Relaxed structures: Pnma Cd2GeAs4(001) on C2/c Bi2Ti4O11(100)

2 cells of Cd2GeAs4(001) on 2 of Bi2Ti4O11(100), with [010] along [010]; the film is strained by +3.3% and +2.5% in the plane and −2.2% along its normal. The learned potential PET-MAD placed the film on the substrate, for up to three pairs of terminations. DFT then relaxed up to 6 Å on each side of the interface, with the rest of the substrate held and the rest of the film rigid, and the same atoms of each slab alone.

The interface (64 As, 24 Bi, 32 Cd, 16 Ge, 132 O and 48 Ti atoms), relaxed in r2SCAN+rVV10:
316
Lattice="7.6026 0 0 0 14.9409 0 0 0 64" pbc="T T F"
O 0.897 12.089 7.65
O 4.698 12.089 7.65
Bi 2.529 13.514 7.763
Bi 6.33 13.514 7.763
O 0.992 0.028 8.441
O 4.793 0.028 8.441
O 2.89 9.566 8.87
O 6.692 9.566 8.87
Bi 0.699 11.033 9.461
Bi 4.5 11.033 9.461
O 2.816 12.539 9.629
O 6.617 12.539 9.629
O 0.941 7.75 10.051
O 4.742 7.75 10.051
Ti 2.821 8.238 10.131
Ti 6.622 8.238 10.131
Ti 0.943 0.494 10.204
Ti 4.745 0.494 10.204
O 2.855 0.276 10.36
O 6.657 0.276 10.36
O 2.841 6.326 10.956
O 6.643 6.326 10.956
O 0.959 2.046 11.219
O 4.76 2.046 11.219
O 0.952 13.799 11.195
O 4.753 13.799 11.195
Ti 0.947 6.221 11.474
Ti 4.748 6.221 11.474
Ti 2.845 13.602 11.528
Ti 6.646 13.602 11.528
O 2.845 9.29 11.553
O 6.646 9.29 11.553
O 0.912 4.558 12.231
O 4.714 4.558 12.231
O 2.929 11.907 12.256
O 6.731 11.907 12.256
Ti 0.952 2.815 12.831
Ti 4.753 2.815 12.831
O 0.939 7.163 12.97
O 4.741 7.163 12.97
Ti 2.844 10.309 13.088
Ti 6.645 10.309 13.088
O 2.853 14.481 13.089
O 6.654 14.481 13.089
O 2.848 2.563 13.265
O 6.649 2.563 13.265
O 0.956 10.121 13.43
O 4.757 10.121 13.43
O 0.937 1.188 14.269
O 4.739 1.188 14.269
O 2.864 8.659 14.269
O 6.665 8.659 14.269
Ti 2.821 0.916 14.378
Ti 6.622 0.916 14.378
Ti 0.98 8.387 14.378
Ti 4.782 8.387 14.378
Bi 3.107 5.431 14.833
Bi 6.908 5.431 14.833
Bi 0.695 12.902 14.833
Bi 4.496 12.902 14.833
O 0.98 3.974 14.922
O 4.781 3.974 14.922
O 2.821 11.444 14.922
O 6.623 11.444 14.922
O 0.902 6.822 15.603
O 4.704 6.822 15.603
O 2.899 14.292 15.603
O 6.7 14.292 15.603
O 2.803 1.829 16.173
O 6.604 1.829 16.173
O 0.998 9.3 16.173
O 4.8 9.3 16.173
Bi 1.206 3.22 16.943
Bi 5.007 3.22 16.943
O 2.881 4.677 16.853
O 6.682 4.677 16.853
Bi 2.595 10.691 16.943
Bi 6.397 10.691 16.943
O 0.921 12.148 16.853
O 4.722 12.148 16.853
Ti 2.881 0.265 17.398
Ti 6.682 0.265 17.398
Ti 0.92 7.735 17.398
Ti 4.722 7.735 17.398
O 2.838 7.463 17.507
O 6.639 7.463 17.507
O 0.963 14.934 17.507
O 4.765 14.934 17.507
O 0.942 5.995 18.377
O 4.744 5.995 18.377
O 2.859 13.466 18.377
O 6.66 13.466 18.377
Ti 2.851 5.801 18.741
Ti 6.653 5.801 18.741
Ti 0.95 13.271 18.741
Ti 4.751 13.271 18.741
O 2.848 1.547 18.756
O 6.65 1.547 18.756
O 0.953 9.018 18.756
O 4.754 9.018 18.756
O 2.763 4.129 19.532
O 6.564 4.129 19.532
O 1.038 11.599 19.532
O 4.84 11.599 19.532
Ti 2.851 2.457 20.323
Ti 6.653 2.457 20.323
O 2.848 6.71 20.309
O 6.65 6.71 20.309
Ti 0.95 9.927 20.323
Ti 4.751 9.927 20.323
O 0.953 14.181 20.309
O 4.754 14.181 20.309
O 0.942 2.263 20.688
O 4.744 2.263 20.688
O 2.859 9.733 20.688
O 6.66 9.733 20.688
O 2.838 0.794 21.558
O 6.639 0.794 21.558
O 0.963 8.265 21.558
O 4.765 8.265 21.558
Ti 0.92 0.523 21.667
Ti 4.722 0.523 21.667
Ti 2.881 7.993 21.667
Ti 6.682 7.993 21.667
Bi 1.206 5.038 22.122
Bi 5.007 5.038 22.122
Bi 2.595 12.508 22.122
Bi 6.397 12.508 22.122
O 2.881 3.58 22.211
O 6.682 3.58 22.211
O 0.921 11.051 22.211
O 4.722 11.051 22.211
O 2.803 6.428 22.892
O 6.604 6.428 22.892
O 0.998 13.899 22.892
O 4.8 13.899 22.892
O 0.902 1.436 23.462
O 4.704 1.436 23.462
O 2.899 8.906 23.462
O 6.7 8.906 23.462
O 0.98 4.284 24.143
O 4.781 4.284 24.143
O 2.821 11.754 24.143
O 6.623 11.754 24.143
Bi 3.107 2.826 24.232
Bi 6.908 2.826 24.232
Bi 0.695 10.297 24.232
Bi 4.496 10.297 24.232
Ti 2.821 7.341 24.687
Ti 6.622 7.341 24.687
Ti 0.98 14.812 24.687
Ti 4.782 14.812 24.687
O 0.94 7.1 24.755
O 4.741 7.091 24.754
O 6.657 14.533 24.866
O 2.849 14.554 24.88
O 2.844 5.62 25.638
O 6.647 5.62 25.638
O 4.746 13.087 25.706
O 0.951 13.134 25.783
O 0.908 1.305 25.928
O 4.765 1.193 26.019
Ti 0.952 5.446 25.989
Ti 4.753 5.445 25.974
O 2.864 8.539 26.113
O 6.659 8.546 26.109
Ti 2.853 12.856 26.177
Ti 6.635 12.867 26.183
O 4.675 3.814 26.765
O 0.874 3.855 26.833
O 2.875 11.124 26.808
O 6.701 11.133 26.814
Ti 0.953 2.156 27.518
Ti 4.754 2.177 27.545
O 4.756 6.434 27.517
O 0.951 6.461 27.52
Ti 2.858 9.475 27.611
Ti 6.661 9.481 27.608
O 2.845 1.892 27.773
O 6.644 1.937 27.842
O 2.946 13.639 27.793
O 6.547 13.655 27.789
O 0.966 9.377 28.132
O 4.761 9.377 28.12
O 0.947 0.425 28.532
Ti 2.814 0.263 28.735
Ti 6.663 0.274 28.764
O 4.744 0.583 28.885
Ti 0.974 7.48 28.976
Ti 4.786 7.475 28.963
O 2.865 7.952 29.039
O 6.659 7.979 29.025
O 4.702 3.174 29.41
O 0.971 3.115 29.494
Bi 6.906 4.629 29.693
Bi 3.114 4.67 29.793
O 0.873 6.128 30.218
O 4.779 6.113 30.196
O 2.693 0.828 30.49
O 6.828 0.777 30.505
Bi 4.591 1.843 31.132
Bi 0.834 1.989 31.35
O 6.752 3.59 31.532
O 3.129 3.545 31.596
As 3.163 7.062 32.925
As 6.827 7.126 32.91
As 3.312 14.293 33.186
As 6.962 14.25 33.197
Cd 6.843 4.564 33.637
Cd 3.099 4.521 33.725
Ge 1.205 7.739 34.239
As 4.991 7.968 34.339
Ge 1.323 0.275 34.397
Cd 3.156 11.965 34.4
Cd 7.027 11.958 34.444
As 5.143 0.369 34.497
As 1.22 2.724 34.804
As 1.282 10.107 34.923
As 5.045 4.116 35.649
As 5.066 11.646 36.211
As 1.214 6.336 36.266
Ge 5.024 6.475 36.295
As 1.323 13.938 36.466
Ge 5.11 14.049 36.619
Cd 7.071 2.745 36.883
Cd 2.999 2.787 36.897
Cd 7.156 9.97 37.038
Cd 2.951 9.995 37.069
As 3.055 7.362 37.529
As 6.987 7.355 37.548
As 3.121 0.148 37.671
As 7.104 0.111 37.685
As 3.1 3.741 39.425
As 7.04 3.684 39.413
As 3.1 11.211 39.425
As 7.04 11.155 39.413
Cd 7.093 6.33 40.025
Cd 2.994 6.411 40.009
Cd 7.093 13.801 40.025
Cd 2.994 13.882 40.009
As 1.283 2.587 40.62
Ge 5.073 2.769 40.584
As 1.283 10.057 40.62
Ge 5.073 10.239 40.584
As 5.067 0.37 41.13
As 5.067 7.84 41.13
As 1.258 6.383 42.095
As 1.258 13.854 42.095
Ge 1.238 3.985 42.64
As 5.03 4.171 42.6
Ge 1.238 11.455 42.64
As 5.03 11.641 42.6
Cd 3.332 0.352 43.214
Cd 6.843 0.432 43.197
Cd 3.332 7.823 43.214
Cd 6.843 7.903 43.197
As 3.212 3.021 43.798
As 6.875 3.075 43.812
As 3.212 10.492 43.798
As 6.875 10.546 43.812
As 6.879 6.806 45.634
As 6.879 14.277 45.634
As 3.214 6.756 45.653
As 3.214 14.227 45.653
Cd 3.329 4.089 46.239
Cd 3.329 11.56 46.239
Cd 6.84 4.163 46.252
Cd 6.84 11.634 46.252
Ge 1.24 0.256 46.807
As 5.037 0.438 46.845
Ge 1.24 7.727 46.807
As 5.037 7.908 46.845
As 1.257 2.654 47.356
As 1.257 10.124 47.356
As 5.069 4.106 48.317
As 5.069 11.576 48.317
As 1.287 6.326 48.823
As 1.287 13.797 48.823
Ge 5.08 6.508 48.862
Ge 5.08 13.978 48.862
Cd 7.088 2.592 49.427
Cd 2.996 2.676 49.437
Cd 2.996 10.146 49.437
Cd 7.088 10.062 49.427
As 3.105 0.008 50.022
As 7.044 7.419 50.036
As 3.105 7.478 50.022
As 7.044 14.889 50.036
As 3.102 3.73 51.847
As 7.027 3.705 51.83
As 3.102 11.201 51.847
As 7.027 11.176 51.83
Cd 7.096 6.314 52.449
Cd 3.013 6.352 52.424
Cd 3.013 13.822 52.424
Cd 7.096 13.784 52.449
Ge 5.066 2.781 52.996
Ge 5.066 10.252 52.996
As 1.265 2.648 53.066
As 1.265 10.118 53.066
As 5.065 0.385 53.469
As 5.065 7.855 53.469
As 1.261 6.356 54.524
As 1.261 13.827 54.524
Ge 1.265 3.961 55.144
As 5.065 4.101 55.069
Ge 1.265 11.432 55.144
As 5.065 11.571 55.069
Cd 3.061 0.786 55.202
Cd 7.07 0.789 55.203
Cd 3.061 8.257 55.202
Cd 7.07 8.259 55.203
As 3.217 3.124 56.396
As 6.914 3.127 56.397
As 3.217 10.595 56.396
As 6.914 10.598 56.397

The strained slab of Pnma Cd2GeAs4(001) alone (64 As, 32 Cd and 16 Ge atoms), relaxed in r2SCAN+rVV10:
112
Lattice="7.6026 0 0 0 14.9409 0 0 0 38.4" pbc="T T F"
As 3.229 6.883 7.479
As 6.894 6.884 7.476
As 3.23 14.354 7.477
As 6.894 14.354 7.476
Ge 1.26 0.256 8.728
Cd 3.092 4.552 8.689
Cd 7.029 4.55 8.684
Ge 1.26 7.727 8.729
Cd 3.093 12.023 8.689
Cd 7.029 12.021 8.684
As 5.063 0.377 8.841
As 5.063 7.848 8.842
As 1.259 2.651 9.347
As 1.26 10.123 9.347
As 5.062 4.117 10.461
As 5.061 11.587 10.461
As 1.263 6.412 10.803
As 1.262 13.884 10.802
Ge 5.066 6.508 10.922
Ge 5.066 13.979 10.922
Cd 2.971 2.626 11.481
Cd 7.137 2.591 11.459
Cd 2.97 10.096 11.481
Cd 7.137 10.061 11.458
As 3.083 -0.001 12.064
As 7.044 7.448 12.085
As 3.083 7.47 12.064
As 7.044 14.918 12.085
As 3.102 3.743 13.901
As 7.042 3.686 13.889
As 3.102 11.213 13.901
As 7.042 11.157 13.889
Cd 7.095 6.332 14.501
Cd 2.996 6.413 14.486
Cd 7.095 13.803 14.501
Cd 2.996 13.883 14.486
As 1.284 2.589 15.097
Ge 5.075 2.771 15.06
As 1.284 10.059 15.097
Ge 5.075 10.241 15.06
As 5.069 0.372 15.606
As 5.069 7.842 15.606
As 1.26 6.385 16.571
As 1.26 13.856 16.571
Ge 1.24 3.987 17.116
As 5.032 4.173 17.076
Ge 1.24 11.457 17.116
As 5.032 11.643 17.076
Cd 3.334 0.354 17.69
Cd 6.844 0.434 17.673
Cd 3.334 7.825 17.69
Cd 6.844 7.905 17.673
As 3.214 3.023 18.274
As 6.877 3.078 18.288
As 3.214 10.494 18.274
As 6.877 10.548 18.288
As 3.216 6.758 20.129
As 6.881 6.809 20.11
As 3.216 14.229 20.129
As 6.881 14.279 20.11
Cd 3.331 4.091 20.715
Cd 6.841 4.165 20.728
Cd 3.331 11.562 20.715
Cd 6.841 11.636 20.728
Ge 1.242 0.258 21.283
As 5.039 0.44 21.321
Ge 1.242 7.729 21.283
As 5.039 7.91 21.321
As 1.259 2.656 21.832
As 1.259 10.126 21.832
As 5.071 4.108 22.793
As 5.071 11.578 22.793
As 1.289 6.328 23.299
Ge 5.082 6.51 23.338
As 1.289 13.799 23.299
Ge 5.082 13.98 23.338
Cd 7.09 2.594 23.903
Cd 2.998 2.678 23.913
Cd 2.998 10.148 23.913
Cd 7.09 10.064 23.903
As 3.107 0.01 24.498
As 7.046 7.421 24.513
As 3.107 7.48 24.498
As 7.046 14.891 24.513
As 3.103 3.732 26.323
As 7.029 3.707 26.306
As 3.103 11.203 26.323
As 7.029 11.178 26.306
Cd 7.098 6.316 26.925
Cd 3.014 6.354 26.9
Cd 3.014 13.824 26.9
Cd 7.098 13.786 26.925
As 1.267 2.65 27.543
Ge 5.067 2.783 27.472
As 1.267 10.12 27.543
Ge 5.067 10.254 27.472
As 5.066 0.387 27.945
As 5.066 7.857 27.945
As 1.263 6.358 29
As 1.263 13.829 29
As 5.067 4.103 29.545
As 5.067 11.573 29.545
Ge 1.267 3.963 29.62
Ge 1.267 11.434 29.62
Cd 3.063 0.788 29.678
Cd 7.072 0.791 29.679
Cd 3.063 8.258 29.678
Cd 7.072 8.261 29.679
As 3.219 3.126 30.872
As 6.916 3.129 30.873
As 3.219 10.597 30.872
As 6.916 10.6 30.873
